Relaxed structures from a DFT study of an O vacancy near the interface of SiO2 on Si(111)

They can include metastable forms and reference structures, such as a clean host or a free molecule. Learned potentials proposed many of the starting structures, and made any amorphous part.

A periodic cell (H6O84Si182, charge +2), relaxed in r2SCAN:
272
Lattice="11.5491 0 0 0 13.3358 0 -0.2515 0.7446 30.4363" pbc="T T T"
Si 7.591 0.216 0.58
Si 2.005 3.461 0.638
Si 9.561 3.645 0.553
Si 9.601 10.288 0.599
Si 5.622 10.356 0.65
Si 11.46 0.291 0.651
Si 3.801 0.411 0.698
Si 0.047 6.907 0.699
Si 3.771 6.952 0.705
Si 1.87 10.29 0.675
Si 5.702 3.619 0.768
Si 7.636 6.861 0.81
Si 7.618 9.186 1.308
Si 7.67 2.472 1.367
Si 11.508 2.527 1.385
Si 11.509 9.156 1.442
Si 1.881 12.539 1.396
Si 9.548 12.498 1.421
Si 1.927 5.722 1.451
Si 9.636 5.826 1.48
Si 3.776 9.175 1.493
Si 5.684 12.542 1.489
Si 5.683 5.832 1.555
Si 3.856 2.516 1.699
Si 7.627 9.168 3.714
Si 7.653 2.477 3.755
Si 11.491 2.504 3.768
Si 1.882 5.777 3.815
Si 9.594 5.814 3.826
Si 3.783 9.16 3.836
Si 11.482 9.152 3.796
Si 1.862 12.507 3.773
Si 5.692 12.507 3.838
Si 9.548 12.492 3.781
Si 5.693 5.828 3.885
Si 3.798 2.493 3.992
Si 1.84 1.372 4.636
Si 9.575 1.381 4.58
Si 7.654 4.703 4.585
Si 11.506 4.7 4.63
Si 1.86 8.024 4.587
Si 5.728 8.07 4.61
Si 9.547 8.057 4.581
Si 3.77 11.39 4.622
Si 7.633 11.373 4.582
Si 11.487 11.386 4.575
Si 5.756 1.378 4.656
Si 3.792 4.725 4.707
Si 9.559 1.373 6.948
Si 7.642 4.708 6.946
Si 1.855 8.027 6.945
Si 7.632 11.365 6.947
Si 11.474 11.375 6.94
Si 1.836 1.362 6.995
Si 5.728 1.367 6.999
Si 3.783 4.712 7.035
Si 11.49 4.702 6.98
Si 9.548 8.046 6.953
Si 5.717 8.055 6.968
Si 3.769 11.377 6.982
Si 1.84 10.249 7.747
Si 7.652 0.246 7.763
Si 11.463 0.248 7.778
Si 3.784 0.266 7.779
Si 1.855 3.589 7.789
Si 5.733 3.599 7.765
Si 9.56 3.596 7.752
Si 3.789 6.946 7.768
Si 7.633 6.932 7.767
Si 11.482 6.935 7.754
Si 5.71 10.274 7.769
Si 9.56 10.267 7.762
Si 3.774 0.259 10.144
Si 1.847 3.586 10.137
Si 5.731 3.592 10.109
Si 9.55 3.599 10.104
Si -0.065 6.929 10.117
Si 3.781 6.926 10.117
Si 7.622 6.93 10.135
Si 1.824 10.233 10.106
Si 5.703 10.263 10.129
Si 9.552 10.262 10.132
Si 7.631 13.575 10.118
Si 11.447 13.575 10.138
Si -0.091 2.475 10.901
Si 3.804 2.508 10.899
Si 7.65 2.463 10.903
Si 1.865 5.813 10.922
Si 5.697 5.803 10.925
Si 9.563 5.828 10.902
Si 3.768 9.15 10.891
Si 7.635 9.16 10.935
Si 1.838 12.454 10.89
Si 5.708 12.482 10.937
Si 11.457 9.134 10.962
Si 9.528 12.474 10.975
Si -0.098 2.471 13.246
Si 3.809 2.528 13.245
Si 3.754 9.136 13.234
Si 1.82 12.43 13.235
Si 7.655 2.451 13.254
Si 1.868 5.803 13.284
Si 5.683 5.782 13.286
Si 9.569 5.833 13.254
Si 11.431 9.116 13.345
Si 7.63 9.158 13.303
Si 5.693 12.475 13.302
Si 9.49 12.476 13.353
Si 1.881 1.359 13.86
Si 5.715 1.389 14.047
Si -0.065 4.694 14.037
Si 7.664 4.687 13.977
Si 5.693 8.029 13.985
Si 3.761 11.345 14.043
Si 1.858 8.023 14.08
Si 11.427 11.361 14.092
Si 9.562 1.373 14.158
Si 3.767 4.715 14.203
Si 9.497 8.008 14.197
Si 7.574 11.351 14.214
Si 1.907 1.327 16.14
Si 7.683 4.635 16.294
Si 5.671 8.007 16.303
Si 5.691 1.386 16.389
Si -0.048 4.704 16.379
Si 1.847 8.014 16.432
Si 3.715 11.321 16.388
Si 11.353 11.347 16.446
Si 9.57 1.383 16.557
Si 3.755 4.707 16.645
Si 9.437 7.94 16.613
Si 7.503 11.329 16.635
Si 1.752 10.257 17.137
Si 0.056 13.606 17.096
Si 3.778 13.561 17.06
Si 1.791 3.445 17.16
Si 5.793 3.61 17.192
Si -0.063 6.907 17.216
Si 9.618 3.656 17.296
Si 7.413 6.752 17.256
Si 3.826 7.021 17.336
Si 5.53 10.123 17.319
Si 7.574 13.632 17.263
Si 9.459 10.195 17.354
H 3.736 13.586 18.539
O 1.469 3.012 18.729
O 0.542 13.783 18.665
O 6.142 3.797 18.795
O 6.853 6.391 18.788
O 1.663 10.295 18.765
O 7.353 0.513 18.88
O 9.76 3.875 18.929
O 4.102 7.382 18.939
O 5.206 9.799 18.919
O 9.505 10.141 19
Si 1.176 1.647 19.561
Si 0.147 6.8 19.55
Si 6.54 5.072 19.732
H 1.192 5.826 19.938
Si 4.513 8.663 19.891
O 10.227 6.255 20.073
O 0.563 8.283 20.112
O 2.547 1.143 20.241
Si 1.599 9.539 20.191
Si 9.535 4.786 20.274
O 7.87 11.746 20.324
Si 7.974 13.359 20.285
O 9.526 13.786 20.338
Si 8.846 10.458 20.448
O 7.936 4.824 20.507
O 3.122 9.139 20.563
O 0.105 1.917 20.727
O 5.282 5.18 20.76
O 7.971 9.217 20.987
O 5.538 8.377 21.127
O 1.086 10.62 21.26
Si 10.623 0.889 21.436
O 7.251 0.727 21.528
O 4.778 1.475 21.526
O 10.014 10.735 21.507
O 10.192 4.166 21.596
Si 3.178 1.54 21.666
O -0.137 12.91 21.927
Si 6.733 9.053 22.02
O 2.708 3.044 22.077
Si -0.135 11.301 22.051
Si 5.147 5.383 22.371
Si 5.953 0.892 22.462
O 9.961 1.751 22.64
O 1.414 6.992 22.573
O 6.308 10.481 22.622
O 6.622 5.937 22.702
O 3.93 6.396 22.76
O 2.663 13.843 22.813
Si 10.449 3.283 22.92
H 0.648 7.424 22.957
O 5.514 12.815 23.061
O 0.441 3.212 23.316
O 4.998 4.057 23.304
O 7.193 8.271 23.373
Si 2.008 3.408 23.504
Si 2.53 6.403 23.594
O 0 10.899 23.593
O 6.221 1.821 23.747
Si 6.035 11.509 23.822
O 2.282 4.879 24.035
Si 7.044 6.792 23.989
O 9.743 3.947 24.194
Si 2.371 0.767 24.393
Si 5.826 3.227 24.441
O 2.572 2.361 24.62
O 8.422 6.228 24.636
O 0.851 13.712 24.72
O 7.249 3.917 24.801
O 4.849 11.023 24.8
O 7.324 11.806 24.78
H 9.953 13.132 24.802
O 2.32 10.941 24.93
O 5.801 6.601 25.034
O 2.412 7.204 25.007
Si 0.742 10.641 24.99
Si 8.636 4.673 25.085
O 0.602 9.078 25.318
O 3.426 13.282 25.303
Si 3.591 11.688 25.56
Si 11.17 13.139 25.608
Si 1.502 7.983 26.088
O 0.07 11.637 26.074
Si 7.579 11.984 26.375
O 9.06 4.62 26.646
Si 5.747 6.3 26.627
Si 5.154 3.282 26.708
O 8.962 11.247 26.798
O 7.653 13.539 26.802
O 10.931 0.723 26.904
O 0.385 7.149 26.942
O 5.82 4.744 27.043
O 7.045 7.093 27.129
O 2.495 8.65 27.186
O 6.401 11.3 27.222
O 3.79 11.482 27.157
O 4.375 6.838 27.257
O 3.69 3.261 27.416
O 5.978 2.11 27.472
O 10.664 9.388 27.788
Si 7.328 1.347 27.891
O 1.593 1.793 27.866
O 8.531 2.397 27.932
O 10.966 3.205 27.862
Si 9.434 3.721 27.929
Si -0.006 1.698 28.016
O 9.49 7.064 28.042
Si 10.931 7.794 28.042
Si 3.789 8.129 28.002
O 4.931 9.265 28.024
Si 9.336 10.288 28.041
Si 5.056 10.872 27.966
Si 7.997 7.646 28.267
O 8.101 9.258 28.278
Si 2.764 2.645 28.578
O 9.231 4.499 29.343
O 7.188 0.738 29.39
O 9.49 11.166 29.396
O 11.143 1.064 29.451
O 3.576 1.597 29.54
O 2.098 3.841 29.49
O 0.025 7.601 29.51
O 3.398 7.72 29.509
O 5.109 11.398 29.49
H 1.639 10.988 29.62
H 5.293 4.374 29.723
O 7.316 7.205 29.655

A periodic cell (H6O84Si182), relaxed in r2SCAN:
272
Lattice="11.5491 0 0 0 13.3358 0 -0.2515 0.7446 30.4363" pbc="T T T"
Si 7.597 0.218 0.597
Si 9.564 3.644 0.566
Si 9.604 10.288 0.616
Si 11.465 0.293 0.669
Si 3.809 0.41 0.716
Si 2.007 3.468 0.655
Si 0.047 6.911 0.712
Si 3.775 6.955 0.723
Si 1.874 10.291 0.691
Si 5.63 10.353 0.666
Si 5.7 3.617 0.785
Si 7.636 6.864 0.823
Si 7.614 9.183 1.312
Si 7.663 2.472 1.371
Si 11.502 2.527 1.388
Si 11.504 9.156 1.447
Si 1.878 12.539 1.402
Si 9.544 12.497 1.425
Si 1.918 5.726 1.452
Si 9.627 5.825 1.482
Si 3.773 9.174 1.501
Si 5.681 12.538 1.49
Si 5.677 5.831 1.559
Si 3.844 2.512 1.707
Si 7.63 9.168 3.724
Si 7.655 2.477 3.765
Si 11.494 2.505 3.778
Si 1.885 5.778 3.822
Si 9.597 5.814 3.834
Si 3.785 9.162 3.847
Si 11.485 9.153 3.806
Si 1.865 12.508 3.783
Si 5.696 12.508 3.845
Si 9.552 12.493 3.79
Si 5.696 5.828 3.893
Si 3.802 2.494 4.004
Si 1.837 1.372 4.637
Si 9.571 1.38 4.581
Si 7.65 4.702 4.586
Si 11.502 4.7 4.631
Si 1.856 8.023 4.587
Si 5.723 8.067 4.612
Si 9.544 8.055 4.58
Si 3.768 11.39 4.624
Si 7.629 11.372 4.582
Si 11.484 11.385 4.577
Si 5.75 1.376 4.658
Si 3.787 4.723 4.707
Si 1.857 8.028 6.949
Si 11.476 11.376 6.946
Si 1.838 1.363 7
Si 5.731 1.367 7.005
Si 9.561 1.374 6.952
Si -0.057 4.703 6.984
Si 3.785 4.713 7.039
Si 7.644 4.708 6.951
Si 9.55 8.047 6.957
Si 5.718 8.056 6.973
Si 3.772 11.379 6.987
Si 7.635 11.366 6.952
Si 9.556 3.595 7.75
Si 1.837 10.249 7.744
Si 7.648 0.245 7.762
Si 11.46 0.247 7.776
Si 3.781 0.266 7.779
Si 1.851 3.588 7.787
Si 5.729 3.597 7.763
Si 3.785 6.944 7.768
Si 7.63 6.93 7.764
Si 11.479 6.933 7.752
Si 5.707 10.273 7.767
Si 9.556 10.265 7.76
Si 3.776 0.261 10.147
Si 1.849 3.587 10.138
Si 5.732 3.592 10.111
Si 9.552 3.599 10.106
Si -0.064 6.93 10.119
Si 3.782 6.927 10.12
Si 7.625 6.931 10.136
Si 1.827 10.235 10.106
Si 5.705 10.264 10.13
Si 9.554 10.263 10.134
Si 7.634 13.577 10.12
Si 11.45 13.576 10.14
Si 3.799 2.507 10.896
Si 7.646 2.462 10.898
Si 11.455 2.475 10.897
Si 1.861 5.811 10.918
Si 5.694 5.802 10.919
Si 9.559 5.827 10.899
Si 3.765 9.149 10.887
Si 7.632 9.158 10.931
Si 1.835 12.453 10.885
Si 5.705 12.48 10.932
Si 11.455 9.134 10.956
Si 9.525 12.473 10.969
Si -0.096 2.472 13.245
Si 3.812 2.528 13.246
Si 3.756 9.138 13.234
Si 1.823 12.432 13.233
Si 7.657 2.454 13.252
Si 1.87 5.805 13.284
Si 5.686 5.784 13.284
Si 9.57 5.833 13.254
Si 11.435 9.119 13.342
Si 7.631 9.158 13.302
Si 5.695 12.477 13.301
Si 9.495 12.476 13.35
Si 1.877 1.359 13.852
Si 5.71 1.388 14.036
Si -0.069 4.693 14.031
Si 7.658 4.687 13.969
Si 5.689 8.028 13.977
Si 3.758 11.345 14.036
Si 9.557 1.372 14.148
Si 1.854 8.023 14.07
Si 11.423 11.361 14.081
Si 3.763 4.714 14.192
Si 9.494 8.009 14.186
Si 7.571 11.351 14.203
Si 1.909 1.331 16.136
Si 7.685 4.64 16.292
Si 5.675 8.009 16.3
Si 5.698 1.388 16.382
Si -0.045 4.7 16.378
Si 1.856 8.017 16.428
Si 3.719 11.322 16.386
Si 11.361 11.35 16.44
Si 9.576 1.382 16.553
Si 3.762 4.708 16.64
Si 9.44 7.946 16.608
Si 7.508 11.328 16.629
Si 3.776 13.563 17.044
Si 1.791 3.445 17.148
Si 1.748 10.256 17.122
Si 0.05 13.607 17.083
Si 5.787 3.608 17.18
Si 7.411 6.753 17.242
Si -0.066 6.908 17.197
Si 7.571 13.628 17.246
Si 9.61 3.652 17.279
Si 3.823 7.017 17.322
Si 5.527 10.123 17.303
Si 9.457 10.198 17.339
H 3.733 13.593 18.523
O 1.479 3.01 18.727
O 0.537 13.781 18.661
O 6.136 3.796 18.791
O 6.854 6.394 18.786
O 1.657 10.293 18.758
O 7.354 0.507 18.873
O 9.755 3.869 18.922
O 4.1 7.381 18.934
O 5.21 9.8 18.915
O 9.503 10.15 18.997
Si 1.177 1.644 19.546
Si 0.142 6.797 19.526
Si 6.539 5.073 19.717
H 1.184 5.823 19.927
Si 4.513 8.663 19.875
O 10.227 6.251 20.069
O 0.564 8.274 20.111
O 2.542 1.136 20.244
Si 1.599 9.532 20.175
Si 9.53 4.783 20.258
O 7.869 11.749 20.343
Si 7.973 13.361 20.274
O 9.527 13.784 20.337
Si 8.846 10.459 20.44
O 7.932 4.824 20.504
O 3.122 9.139 20.557
O 0.112 1.914 20.725
O 5.286 5.179 20.76
O 7.971 9.22 20.988
O 5.532 8.38 21.125
O 1.086 10.609 21.255
Si 10.629 0.886 21.427
O 7.251 0.738 21.519
O 4.774 1.475 21.53
O 10.012 10.728 21.508
O 10.185 4.162 21.587
Si 3.174 1.537 21.664
O -0.135 12.904 21.923
Si 6.729 9.052 22.013
Si -0.133 11.294 22.043
O 2.705 3.041 22.078
Si 5.151 5.38 22.367
Si 5.958 0.896 22.457
O 9.968 1.746 22.637
O 1.424 6.996 22.577
O 6.308 10.477 22.629
O 6.625 5.93 22.708
O 3.936 6.394 22.767
O 2.664 13.842 22.817
Si 10.443 3.283 22.909
H 0.66 7.439 22.953
O 5.526 12.818 23.059
O 0.435 3.222 23.314
O 4.998 4.055 23.305
O 7.191 8.267 23.368
Si 2.004 3.408 23.501
Si 2.535 6.403 23.599
O 0.006 10.897 23.588
O 6.226 1.824 23.744
Si 6.041 11.511 23.824
O 2.282 4.878 24.032
Si 7.043 6.791 23.99
O 9.734 3.943 24.184
Si 2.37 0.768 24.395
Si 5.824 3.226 24.446
O 2.564 2.363 24.62
O 8.423 6.227 24.636
O 0.851 13.71 24.723
O 7.246 3.918 24.808
O 4.851 11.031 24.799
O 7.328 11.807 24.784
H 9.956 13.135 24.811
O 2.325 10.949 24.93
O 5.803 6.605 25.038
O 2.415 7.198 25.015
Si 0.747 10.641 24.986
Si 8.636 4.671 25.088
O 0.615 9.078 25.312
O 3.428 13.288 25.306
Si 3.595 11.693 25.566
Si 11.173 13.139 25.618
Si 1.505 7.982 26.096
O 0.072 11.633 26.071
Si 7.58 11.987 26.382
O 9.071 4.621 26.643
Si 5.747 6.3 26.633
Si 5.148 3.278 26.717
O 8.964 11.251 26.803
O 7.649 13.542 26.804
O 10.941 0.719 26.914
O 0.382 7.154 26.944
O 5.816 4.742 27.04
O 7.05 7.083 27.132
O 2.498 8.648 27.19
O 6.397 11.302 27.219
O 3.794 11.485 27.161
O 4.376 6.838 27.26
O 3.686 3.257 27.422
O 5.976 2.105 27.472
O 10.661 9.389 27.783
Si 7.329 1.348 27.901
O 1.596 1.795 27.873
O 8.528 2.402 27.911
O 10.966 3.201 27.856
Si 9.437 3.723 27.935
Si -0.002 1.698 28.032
O 9.49 7.066 28.044
Si 3.792 8.129 28.014
O 4.934 9.264 28.008
Si 9.334 10.289 28.05
Si 5.059 10.872 27.977
Si 10.931 7.798 28.053
Si 7.996 7.645 28.276
O 8.097 9.257 28.261
Si 2.765 2.646 28.598
O 9.23 4.495 29.345
O 7.198 0.745 29.396
O 9.485 11.161 29.402
O 11.14 1.066 29.46
O 3.579 1.594 29.546
O 2.096 3.845 29.496
O 0.024 7.607 29.514
O 3.406 7.728 29.517
O 5.112 11.389 29.496
H 1.646 10.986 29.635
H 5.29 4.374 29.738
O 7.311 7.214 29.658

A periodic cell (H6O84Si182, charge +1, net moment 1 μB), relaxed in r2SCAN:
272
Lattice="11.5491 0 0 0 13.3358 0 -0.2515 0.7446 30.4363" pbc="T T T"
Si 9.554 3.64 0.556
Si 7.618 0.165 0.665
Si 11.471 0.297 0.679
Si 0.003 6.912 0.699
Si 3.704 6.939 0.705
Si 1.852 10.271 0.693
Si 9.616 10.287 0.654
Si 5.614 10.351 0.661
Si 3.773 0.368 0.78
Si 1.908 3.474 0.781
Si 7.62 6.862 0.778
Si 5.701 3.559 0.951
Si 7.604 9.18 1.295
Si 7.694 2.427 1.396
Si 1.849 12.505 1.441
Si 11.437 2.503 1.473
Si 1.862 5.737 1.489
Si 5.646 5.841 1.498
Si 9.594 5.817 1.471
Si 11.495 9.138 1.478
Si 3.76 9.16 1.489
Si 5.671 12.521 1.523
Si 9.571 12.483 1.478
Si 3.777 2.478 1.748
Si 7.623 9.155 3.711
Si 7.641 2.468 3.803
Si 11.462 2.491 3.84
Si 1.857 5.78 3.85
Si 9.581 5.807 3.828
Si 3.775 9.147 3.839
Si 11.479 9.137 3.829
Si 1.853 12.487 3.813
Si 9.557 12.477 3.831
Si 5.682 5.797 3.867
Si 5.691 12.49 3.87
Si 3.802 2.49 4.053
Si 9.554 1.357 4.625
Si 7.639 4.697 4.589
Si 1.851 8.018 4.61
Si 5.716 8.049 4.589
Si 9.532 8.043 4.584
Si 3.762 11.37 4.636
Si 7.626 11.352 4.592
Si 11.48 11.364 4.612
Si 1.824 1.355 4.653
Si 5.743 1.356 4.683
Si 3.77 4.725 4.712
Si 11.478 4.696 4.651
Si 1.84 1.353 7.014
Si 5.729 1.354 7.027
Si 9.548 1.361 6.985
Si 3.783 4.709 7.045
Si 7.637 4.7 6.955
Si 11.482 4.698 6.998
Si 1.857 8.021 6.966
Si 5.716 8.034 6.96
Si 9.545 8.034 6.96
Si 7.634 11.348 6.959
Si 3.771 11.363 6.996
Si 11.476 11.361 6.97
Si 7.641 0.224 7.778
Si 11.459 0.236 7.786
Si 3.779 0.25 7.789
Si 1.848 3.583 7.785
Si 5.725 3.589 7.767
Si 9.549 3.587 7.755
Si 3.785 6.936 7.774
Si 7.626 6.92 7.765
Si 11.476 6.927 7.759
Si 1.839 10.239 7.759
Si 9.554 10.25 7.769
Si 5.705 10.253 7.762
Si 1.855 3.582 10.134
Si 5.735 3.585 10.113
Si 9.553 3.589 10.106
Si -0.059 6.923 10.122
Si 3.788 6.919 10.125
Si 7.627 6.919 10.135
Si 1.835 10.227 10.115
Si 5.709 10.249 10.126
Si 9.559 10.251 10.138
Si 7.635 13.561 10.13
Si 11.456 13.569 10.147
Si 3.781 0.249 10.156
Si -0.086 2.47 10.889
Si 3.802 2.5 10.89
Si 7.649 2.451 10.892
Si 1.866 5.804 10.917
Si 5.698 5.794 10.919
Si 9.565 5.815 10.89
Si 3.771 9.14 10.889
Si 7.636 9.146 10.923
Si 1.841 12.444 10.89
Si 5.709 12.463 10.935
Si -0.086 9.126 10.956
Si 9.532 12.462 10.968
Si 7.667 2.445 13.242
Si -0.079 2.468 13.233
Si 3.819 2.525 13.237
Si 9.584 5.816 13.24
Si 3.767 9.134 13.232
Si 1.834 12.425 13.237
Si 1.881 5.798 13.283
Si 5.695 5.778 13.282
Si -0.097 9.112 13.336
Si 7.643 9.146 13.287
Si 5.708 12.464 13.302
Si 9.508 12.468 13.344
Si 1.889 1.352 13.845
Si 5.717 1.383 14.016
Si -0.055 4.684 14.029
Si 7.669 4.677 13.951
Si 5.7 8.024 13.966
Si 3.769 11.339 14.036
Si 9.576 1.369 14.124
Si 1.869 8.016 14.068
Si 9.512 7.993 14.149
Si -0.116 11.352 14.078
Si 3.774 4.709 14.19
Si 7.591 11.333 14.192
Si 1.931 1.327 16.129
Si 7.702 4.636 16.269
Si 5.694 8.017 16.285
Si 5.714 1.389 16.357
Si -0.023 4.692 16.378
Si 1.881 8.014 16.427
Si 3.739 11.323 16.385
Si 11.377 11.342 16.436
Si 9.608 1.387 16.519
Si 3.781 4.71 16.638
Si 9.472 7.924 16.55
Si 7.546 11.307 16.614
Si 3.799 13.565 17.037
Si 1.817 3.438 17.147
Si 1.767 10.255 17.113
Si 0.071 13.601 17.071
Si 5.808 3.611 17.165
Si 7.444 6.761 17.19
Si -0.043 6.902 17.183
Si 7.605 13.62 17.159
Si 9.622 3.653 17.267
Si 3.853 7.024 17.324
Si 5.554 10.131 17.291
Si 9.49 10.147 17.318
H 3.755 13.609 18.517
O 0.554 13.777 18.65
O 1.521 2.995 18.726
O 6.906 6.425 18.742
O 1.657 10.302 18.747
O 7.402 0.506 18.781
O 6.156 3.825 18.776
O 9.745 3.876 18.91
O 4.141 7.405 18.93
O 5.24 9.823 18.906
O 9.55 9.957 18.969
Si 1.191 1.634 19.544
Si 0.157 6.8 19.514
Si 6.562 5.119 19.675
H 1.201 5.824 19.905
Si 4.536 8.696 19.87
O 10.244 6.254 20.06
O 0.583 8.274 20.104
O 7.932 11.655 20.107
Si 8.014 13.265 20.142
Si 9.529 4.795 20.244
Si 1.611 9.537 20.162
O 2.534 1.103 20.269
O 9.544 13.738 20.298
Si 8.89 10.381 20.382
O 7.932 4.859 20.495
O 3.136 9.155 20.539
O 0.102 1.922 20.698
O 5.295 5.295 20.689
O 5.535 8.46 21.149
O 7.997 9.218 21.057
O 1.11 10.612 21.251
Si 10.628 0.878 21.39
O 10.036 10.751 21.44
O 7.201 13.839 21.38
O 4.763 1.468 21.552
O 10.165 4.163 21.577
Si 3.16 1.511 21.691
O -0.113 12.915 21.899
Si 6.721 9.13 22.049
Si -0.12 11.305 22.009
O 2.64 2.999 22.102
Si 5.148 5.456 22.293
Si 6.03 0.905 22.372
O 9.955 1.73 22.599
O 1.396 6.975 22.564
O 6.332 10.598 22.619
O 6.609 6.014 22.687
O 3.92 6.43 22.744
Si 10.382 3.275 22.898
H 0.628 7.417 22.933
O 2.672 13.816 22.852
O 5.028 4.076 23.144
O 5.571 12.978 23.243
O 6.619 2.014 23.382
O 0.36 3.291 23.371
O 7.111 8.348 23.438
Si 1.945 3.405 23.517
Si 2.52 6.401 23.579
O -0.015 10.907 23.56
Si 6.046 11.58 23.862
O 2.299 4.872 24.015
Si 7.005 6.839 23.996
O 9.557 3.883 24.137
Si 5.896 3.203 24.212
Si 2.333 0.766 24.415
O 2.48 2.362 24.648
O 8.374 6.241 24.644
O 0.805 13.693 24.702
O 4.832 11.067 24.793
O 7.332 11.8 24.845
O 2.301 10.935 24.93
H 9.9 13.166 24.852
O 7.093 4.001 24.952
O 5.766 6.59 25.047
O 2.39 7.196 25.001
Si 0.719 10.64 24.956
Si 8.554 4.675 25.091
O 0.577 9.073 25.275
O 3.363 13.289 25.357
Si 3.562 11.695 25.567
Si 11.144 13.131 25.616
O 0.028 11.615 26.048
Si 1.471 7.989 26.064
Si 7.517 12.011 26.44
O 9.047 4.614 26.635
Si 5.746 6.424 26.647
O 7.421 13.584 26.84
O 10.969 0.695 26.94
O 0.351 7.174 26.934
O 8.936 11.378 26.91
O 6.996 7.328 27.075
O 5.939 4.904 27.223
O 2.456 8.667 27.165
O 6.367 11.233 27.24
O 3.762 11.468 27.163
O 4.342 6.87 27.269
O 1.623 1.861 27.822
O 6.03 2.295 27.829
O 10.988 3.22 27.811
O 3.714 3.502 27.805
O 10.648 9.433 27.768
O 8.603 2.344 27.888
Si 9.455 3.71 27.907
Si 7.353 1.36 28
Si 0.02 1.719 28.011
Si 5.285 3.688 28.017
O 9.445 7.12 27.987
Si 10.898 7.835 28.027
Si 3.713 8.142 28.029
Si 5.012 10.874 28.004
O 4.853 9.272 28.125
Si 9.358 10.366 28.099
Si 7.977 7.741 28.26
O 8.121 9.344 28.374
Si 2.661 2.678 28.734
O 9.22 4.455 29.334
O 11.209 1.131 29.472
O -0.037 7.623 29.502
O 3.283 7.675 29.505
O 9.573 11.213 29.456
O 5.085 11.451 29.505
O 7.314 14.022 29.463
O 3.497 1.596 29.62
O 1.889 3.796 29.626
H 5.422 4.101 29.57
O 7.287 7.209 29.61
H 1.609 10.986 29.636
